Relaxed structures from a DFT study of an O vacancy holding one H in amorphous Ga-Zn oxide (Ga:Zn = 5:1)

They can include metastable forms and reference structures, such as a clean host or a free molecule. Learned potentials proposed many of the starting structures, and made any amorphous part.

A periodic cell (Ga60HO101Zn12, charge +1), relaxed in HSE06:
174
Lattice="12.7669 0 0 0 12.7669 0 0 0 12.7669" pbc="T T T"
O 0.67 5.182 0.147
O 12.256 12.052 0.103
O 10.914 3.724 0.223
Ga 3.7 7.056 0.151
O 12.062 9.079 0.243
Ga 5.949 9.789 0.329
O 7.536 0.535 0.357
O 0.548 2.169 0.356
Ga 1.228 8.97 0.616
Ga 11.844 0.974 0.695
Ga 7.05 2.29 0.675
Zn 10.968 10.696 0.715
Ga 1.291 11.758 0.676
O 2.703 0.231 0.793
O 10.657 6.403 0.913
O 4.674 8.559 0.942
O 5.895 4.006 1.051
O 7.62 9.738 1.149
O 2.816 3.111 1.251
O 8.12 5.984 1.315
Zn 4.486 12.53 1.317
Zn 8.315 11.838 1.395
O 3.019 6.029 1.542
Ga 1.776 1.589 1.705
Ga 11.494 7.934 1.703
Ga 4.498 3.102 1.925
Ga 1.083 5.854 1.919
O 0.584 7.626 1.87
O 1.658 10.303 1.892
Ga 11.181 3.542 2.04
O 0.57 0.143 2.148
O 5.245 1.443 2.106
O 10.207 9.299 2.187
O 11.066 1.729 2.253
Ga 6.697 5.281 2.284
O 7.855 2.277 2.425
O 12.737 4.275 2.602
Ga 9.663 6.109 2.607
O 10.072 11.915 2.632
Ga 8.174 8.867 2.699
O 5.337 6.449 2.817
Ga 4.907 8.236 2.768
O 9.832 4.322 3.017
O 4.409 11.34 2.967
O 7.164 12.157 3.019
Ga 6.698 1.122 3.272
Ga 3.663 5.663 3.336
O 6.344 9.162 3.349
Ga 2.81 10.473 3.314
O 11.251 6.985 3.351
O 1.575 2.033 3.622
O 4.316 3.926 3.571
O 1.767 5.476 3.642
O 8.509 7.221 3.575
Ga 10.396 0.663 3.657
O 3.405 8.75 3.705
Ga 6.036 10.926 3.74
Ga 10.303 10.457 3.783
Ga 0.874 0.304 3.921
O 7.013 4.371 3.876
Ga 8.579 3.274 3.953
Ga 0.752 3.655 4.197
O 8.724 9.605 4.411
O 1.885 11.656 4.531
O 11.984 0.407 4.666
O 9.143 1.553 4.671
O 11.792 9.768 4.677
Ga 11.901 7.904 4.776
O 6.215 1.823 4.915
Ga 5.515 3.625 4.978
O 3.66 6.292 5.164
O 11.957 3.108 5.25
Ga 8.834 7.936 5.365
O 10.063 11.545 5.432
Ga 1.856 6.065 5.454
O 6.598 11.13 5.492
O 9.04 3.941 5.709
O 0.621 7.375 5.681
Zn 3.739 8.414 5.667
O 1.559 4.275 5.818
O 10.55 7.511 5.999
O 3.783 10.386 5.981
Ga 8.415 11.019 6.118
Ga 12.158 1.421 6.236
O 4.144 2.616 6.247
Ga 11.704 10.914 6.303
Ga 2.18 11.159 6.329
Ga 10.693 3.761 6.402
O 5.459 8.025 6.366
O 5.993 4.545 6.525
Zn 7.857 5.132 6.569
O 7.865 6.998 6.553
Zn 8.611 1.418 6.669
Ga 5.546 1.488 6.676
Zn 4.986 6.184 6.717
O 1.163 1.654 6.8
Ga 2.443 2.988 6.838
O 0.735 10.102 6.753
Ga 5.31 10.944 6.771
O 8.447 9.401 7.062
O 12.237 12.517 7.202
O 10.638 2.024 7.344
O 2.645 7.833 7.266
O 8.203 12.361 7.425
O 5.08 12.66 7.416
Ga 0.914 8.402 7.477
Ga 6.824 8.412 7.468
O 6.981 2.113 7.621
O 10.917 4.99 7.731
Ga 10.978 6.836 7.672
O 2.498 12.304 7.704
O 10.994 10.226 7.866
O 5.981 10.049 8.203
Ga 0.933 0.262 8.297
O 12.519 7.371 8.378
Zn 6.469 3.722 8.546
O 2.45 3.769 8.491
O 4.421 6.077 8.575
O 8.131 4.839 8.679
Ga 9.575 9.374 8.699
O 9.689 7.487 8.88
Ga 3.988 12.542 8.946
Ga 3.264 7.538 8.989
O 6.852 7.594 9.129
Ga 7.605 11.949 9.114
Ga 11.056 1.503 9.165
O 0.115 1.564 9.349
Zn 10.015 4.444 9.374
Ga 11.676 11.085 9.4
Ga 8.232 6.484 9.473
Ga 3.501 4.836 9.573
O 1.638 8.777 9.559
O 0.645 11.569 9.573
O 3.463 1.306 9.663
O 8.425 10.386 9.705
Zn 1.212 3.042 9.763
O 3.573 10.983 9.841
O 10.634 12.582 9.794
H 0.041 5.129 9.856
O 2.264 6.233 9.997
Ga 5.253 10.121 9.959
O 5.874 11.971 9.985
O 10.071 2.709 10.099
O 5.176 3.869 10.108
O 4.418 8.444 10.097
O 10.954 9.694 10.316
Ga 1.898 10.437 10.342
O 12.595 4.392 10.442
O 8.007 0.32 10.538
Ga 0.997 7.388 10.734
Ga 5.901 7.479 10.757
Ga 4.255 2.364 10.859
O 2.703 3.488 11.165
O 10.114 5.425 11.154
O 7.512 6.266 11.224
Ga 11.407 8.267 11.353
O 6.435 9.253 11.374
Ga 9.579 12.636 11.36
Zn 8.543 9.665 11.564
Ga 6.414 0.071 11.674
Zn 6.32 4.675 11.778
O 4.96 6.278 11.845
Ga 9.652 2.875 11.897
O 9.588 8.073 11.87
O 5.466 1.678 12.018
Ga 11.737 5.108 12.061
O 1.65 10.438 12.14
O 7.925 3.371 12.207
O 2.137 7.787 12.278
O 10.32 1.209 12.368
Ga 9.043 6.395 12.434
O 9.374 11.213 12.485
Ga 1.64 3.634 12.654
O 5.479 11.515 12.761

A periodic cell (Ga60HO101Zn12, charge +1), relaxed in r2SCAN:
174
Lattice="12.7669 0 0 0 12.7669 0 0 0 12.7669" pbc="T T T"
O 10.825 4.158 0.016
O 12.228 12.089 0.041
Ga 3.718 7.001 0.134
O 5.447 11.48 0.087
O 0.88 5.185 0.213
O 12.072 9.046 0.16
O 7.65 0.403 0.334
O 0.521 2.21 0.319
Ga 5.9 9.754 0.419
Ga 1.222 8.937 0.53
Ga 1.26 11.767 0.646
Ga 11.833 1.015 0.678
Ga 7.121 2.152 0.718
O 2.672 0.246 0.774
Zn 11.012 10.744 0.758
O 5.88 4.007 1.041
O 4.58 8.552 0.986
O 10.411 6.637 1.055
O 2.822 3.099 1.183
O 7.56 9.658 1.28
O 7.864 6.228 1.427
Zn 4.435 12.54 1.359
Zn 8.321 11.737 1.476
O 3.055 6.096 1.608
Ga 1.739 1.636 1.683
O 0.596 7.629 1.834
Ga 11.53 8.009 1.801
O 1.588 10.295 1.843
Ga 4.494 3.068 1.87
Ga 11.126 3.712 1.858
Ga 1.101 5.857 1.957
O 0.52 0.174 2.115
O 5.309 1.427 2.068
O 11.03 1.889 2.163
O 10.498 9.505 2.218
Ga 6.587 5.273 2.303
O 7.92 2.16 2.448
O 12.65 4.384 2.581
O 9.978 12.011 2.64
O 9.706 4.379 2.829
Ga 9.619 6.213 2.759
Ga 4.681 8.18 2.809
Ga 7.833 8.773 2.872
O 5.289 6.443 2.965
O 4.29 11.354 3
O 7.073 12.073 3.039
Ga 6.718 1.064 3.306
Ga 2.677 10.485 3.308
Ga 3.623 5.601 3.396
O 11.22 7.019 3.406
O 6.089 9.117 3.502
Ga 10.316 0.805 3.565
O 1.51 2.1 3.585
O 4.264 3.853 3.551
O 1.741 5.465 3.7
O 8.373 7.2 3.705
O 6.979 4.271 3.813
O 3.236 8.769 3.794
Ga 10.238 10.505 3.812
Ga 5.89 10.93 3.815
Ga 0.803 0.372 3.906
Ga 8.617 3.325 3.949
Ga 0.672 3.725 4.196
O 8.629 9.61 4.373
O 1.802 11.692 4.523
O 11.878 0.468 4.559
O 9.122 1.638 4.72
O 6.087 1.7 4.909
Ga 5.506 3.515 4.902
O 11.592 9.663 4.877
Ga 11.696 7.808 4.974
O 11.903 3.139 5.203
O 3.658 6.345 5.177
O 9.97 11.562 5.425
Ga 8.65 7.964 5.482
O 6.526 11.047 5.55
O 9.177 4.198 5.592
Ga 1.834 6.117 5.591
Zn 3.611 8.402 5.748
O 0.443 7.255 5.782
O 1.52 4.307 5.871
O 10.235 7.12 5.958
O 3.73 10.358 6.079
Ga 12.05 1.443 6.154
Ga 8.387 10.964 6.167
Ga 2.122 11.2 6.318
O 4.095 2.592 6.357
O 6.065 4.429 6.37
O 7.298 7.053 6.358
Ga 11.619 10.86 6.377
Ga 10.716 3.825 6.461
Zn 7.877 5.201 6.507
Zn 5.17 6.1 6.492
Ga 5.515 1.459 6.716
O 1.089 1.641 6.676
Zn 8.636 1.353 6.758
Ga 2.364 2.959 6.819
O 0.724 10.134 6.796
Ga 5.266 10.944 6.855
O 8.429 9.248 7.038
O 12.187 12.527 7.046
O 4.976 7.995 7.127
O 10.582 2.062 7.335
O 2.412 7.588 7.263
O 8.097 12.299 7.44
O 5.016 12.65 7.502
O 6.982 2.059 7.603
Ga 0.794 8.447 7.622
O 11.478 4.962 7.682
Ga 10.922 6.704 7.67
Ga 6.741 8.364 7.669
O 2.428 12.383 7.684
O 11.8 8.234 7.907
O 10.656 10.636 7.931
Ga 0.786 0.233 8.19
O 4.544 5.669 8.33
O 6.068 10.105 8.283
Zn 6.479 3.731 8.44
O 8.056 4.821 8.425
O 2.218 3.768 8.527
Ga 3.716 7.325 8.588
Ga 9.748 9.22 8.71
Zn 0.407 4.81 8.839
H 0.594 6.405 8.898
O 9.651 7.302 8.919
Ga 3.843 12.538 8.965
Ga 7.547 11.781 9.117
O 0.089 1.576 9.247
Ga 11.008 1.754 9.251
O 6.917 7.444 9.301
Ga 8.293 6.21 9.515
Ga 11.488 11.256 9.479
O 0.516 11.596 9.533
Ga 3.593 4.661 9.555
O 1.309 8.746 9.553
O 8.421 10.222 9.638
O 3.382 1.299 9.803
O 3.417 10.916 9.754
O 10.576 0.03 9.92
Zn 1.59 2.483 9.947
O 10.166 3.112 10.045
O 4.397 8.406 9.957
Ga 5.121 10.134 9.981
O 5.309 3.769 10.101
O 2.805 6.254 10.073
O 5.756 11.926 10.054
O 10.983 9.655 10.251
Ga 1.713 10.397 10.281
O 7.928 0.19 10.528
Ga 1.301 7.167 10.556
O 0.34 4.031 10.677
Ga 5.833 7.544 10.773
Ga 4.435 2.307 10.919
O 12.234 6.804 11.15
O 2.962 3.467 11.184
O 7.966 5.838 11.301
Ga 11.21 8.334 11.449
O 6.347 9.271 11.429
Zn 8.467 9.755 11.501
Ga 9.475 12.751 11.489
Ga 6.413 12.714 11.719
Ga 9.675 3.021 11.762
Zn 6.462 4.593 11.826
O 9.412 8.105 11.813
Ga 12.16 5.068 11.856
O 5.187 6.324 11.964
O 5.54 1.571 12.11
O 1.631 10.434 12.1
O 2.164 7.741 12.201
O 7.938 3.264 12.268
O 10.315 1.369 12.366
Ga 1.665 3.609 12.495
O 9.391 11.188 12.482
Ga 8.876 6.61 12.721

A periodic cell (Ga60HO101Zn12, charge +1), relaxed in HSE06:
174
Lattice="12.7669 0 0 0 12.7669 0 0 0 12.7669" pbc="T T T"
O 10.839 4.158 0.011
Ga 3.734 7.011 0.148
O 5.463 11.48 0.091
O 12.24 12.095 0.053
O 0.891 5.161 0.209
O 12.078 9.038 0.153
O 7.651 0.402 0.33
O 0.54 2.2 0.322
Ga 5.91 9.754 0.416
Ga 1.222 8.938 0.533
Ga 11.841 1.02 0.673
Ga 7.13 2.143 0.718
Zn 11.021 10.741 0.749
Ga 1.264 11.763 0.655
O 2.675 0.232 0.798
O 5.879 4.027 1.045
O 4.598 8.553 0.997
O 10.401 6.648 1.068
O 2.836 3.077 1.2
O 7.56 9.652 1.287
O 7.852 6.239 1.423
Zn 4.448 12.535 1.365
Zn 8.323 11.741 1.482
O 3.062 6.093 1.603
Ga 1.744 1.62 1.694
O 0.592 7.616 1.819
Ga 11.533 8.012 1.803
O 1.597 10.289 1.845
Ga 4.512 3.072 1.87
Ga 11.124 3.713 1.854
Ga 1.105 5.852 1.945
O 0.521 0.168 2.121
O 5.329 1.437 2.051
O 11.034 1.891 2.156
O 10.539 9.523 2.226
Ga 6.588 5.283 2.309
O 7.918 2.167 2.446
O 12.648 4.377 2.578
O 9.967 12.014 2.659
O 9.713 4.387 2.83
Ga 9.632 6.22 2.769
Ga 4.688 8.189 2.819
Ga 7.827 8.771 2.878
O 5.285 6.45 2.969
O 4.292 11.357 3.013
O 7.062 12.083 3.039
Ga 6.723 1.072 3.304
Ga 2.682 10.488 3.311
Ga 3.625 5.6 3.39
O 11.224 7.033 3.411
O 4.279 3.861 3.545
O 6.092 9.127 3.503
Ga 10.318 0.811 3.561
O 1.504 2.082 3.586
O 1.745 5.446 3.675
O 8.378 7.201 3.7
O 6.985 4.27 3.806
O 3.245 8.778 3.796
Ga 10.241 10.506 3.82
Ga 5.893 10.937 3.82
Ga 0.794 0.358 3.908
Ga 8.624 3.333 3.948
Ga 0.66 3.7 4.186
O 8.637 9.6 4.367
O 1.799 11.686 4.525
O 11.875 0.477 4.56
O 9.121 1.645 4.709
O 6.072 1.7 4.899
Ga 5.517 3.515 4.891
O 11.596 9.668 4.884
Ga 11.707 7.818 4.978
O 11.899 3.134 5.209
O 3.627 6.346 5.171
O 9.964 11.545 5.437
Ga 1.808 6.094 5.537
Ga 8.655 7.968 5.48
O 9.173 4.197 5.595
O 6.529 11.054 5.551
O 1.518 4.29 5.842
O 0.453 7.249 5.769
Zn 3.591 8.408 5.762
O 10.242 7.137 5.952
O 3.732 10.367 6.081
Ga 12.047 1.441 6.159
Ga 8.385 10.963 6.182
Ga 2.119 11.192 6.318
O 4.08 2.585 6.353
O 6.048 4.434 6.357
O 7.315 7.058 6.359
Ga 11.616 10.852 6.387
Ga 10.71 3.82 6.46
Zn 7.86 5.197 6.51
Zn 5.132 6.089 6.493
Ga 5.496 1.46 6.706
O 1.079 1.641 6.687
Zn 8.631 1.352 6.762
Ga 2.354 2.956 6.814
O 0.722 10.134 6.803
Ga 5.268 10.949 6.854
O 8.424 9.251 7.038
O 12.185 12.521 7.038
O 4.981 7.981 7.114
O 10.582 2.06 7.336
O 2.415 7.642 7.284
O 8.092 12.297 7.451
O 5.001 12.651 7.498
O 6.964 2.059 7.584
O 11.462 4.969 7.668
Ga 10.921 6.71 7.66
Ga 6.736 8.353 7.663
Ga 0.796 8.46 7.652
O 2.409 12.375 7.683
O 11.803 8.233 7.894
O 10.659 10.629 7.94
Ga 0.771 0.223 8.191
O 4.521 5.678 8.332
O 6.054 10.091 8.271
O 8.039 4.829 8.431
Zn 6.483 3.718 8.452
O 2.215 3.77 8.517
Ga 3.711 7.333 8.585
Ga 9.739 9.219 8.708
Zn 0.398 4.833 8.828
H 0.595 6.435 8.859
O 9.648 7.303 8.908
Ga 3.821 12.541 8.95
Ga 7.556 11.783 9.129
O 0.082 1.558 9.25
Ga 11.007 1.742 9.253
O 6.914 7.443 9.303
Ga 3.579 4.663 9.547
Ga 8.291 6.215 9.517
Ga 11.484 11.244 9.489
O 0.509 11.586 9.535
O 1.293 8.759 9.583
O 8.418 10.219 9.636
O 3.379 1.294 9.799
O 3.422 10.93 9.765
O 10.58 0.02 9.928
Zn 1.567 2.501 9.943
O 4.395 8.414 9.947
O 10.15 3.085 10.047
Ga 5.125 10.139 9.969
O 5.283 3.768 10.091
O 2.792 6.253 10.071
O 5.78 11.912 10.054
O 10.975 9.643 10.252
Ga 1.717 10.41 10.293
O 7.936 0.189 10.535
O 0.317 4.034 10.642
Ga 1.316 7.183 10.579
Ga 5.824 7.557 10.764
Ga 4.427 2.304 10.906
O 2.947 3.452 11.186
O 12.255 6.8 11.158
O 7.987 5.834 11.302
Ga 11.219 8.322 11.445
O 6.34 9.27 11.427
Zn 8.488 9.75 11.496
Ga 9.479 12.753 11.495
Ga 6.415 12.717 11.716
Ga 9.679 3.02 11.765
Zn 6.475 4.605 11.846
Ga 12.179 5.054 11.845
O 9.424 8.097 11.815
O 5.188 6.342 11.958
O 5.545 1.574 12.086
O 1.631 10.437 12.108
O 2.181 7.748 12.217
O 7.946 3.263 12.28
O 10.323 1.37 12.366
Ga 1.696 3.593 12.527
O 9.397 11.192 12.482
Ga 8.874 6.615 12.729
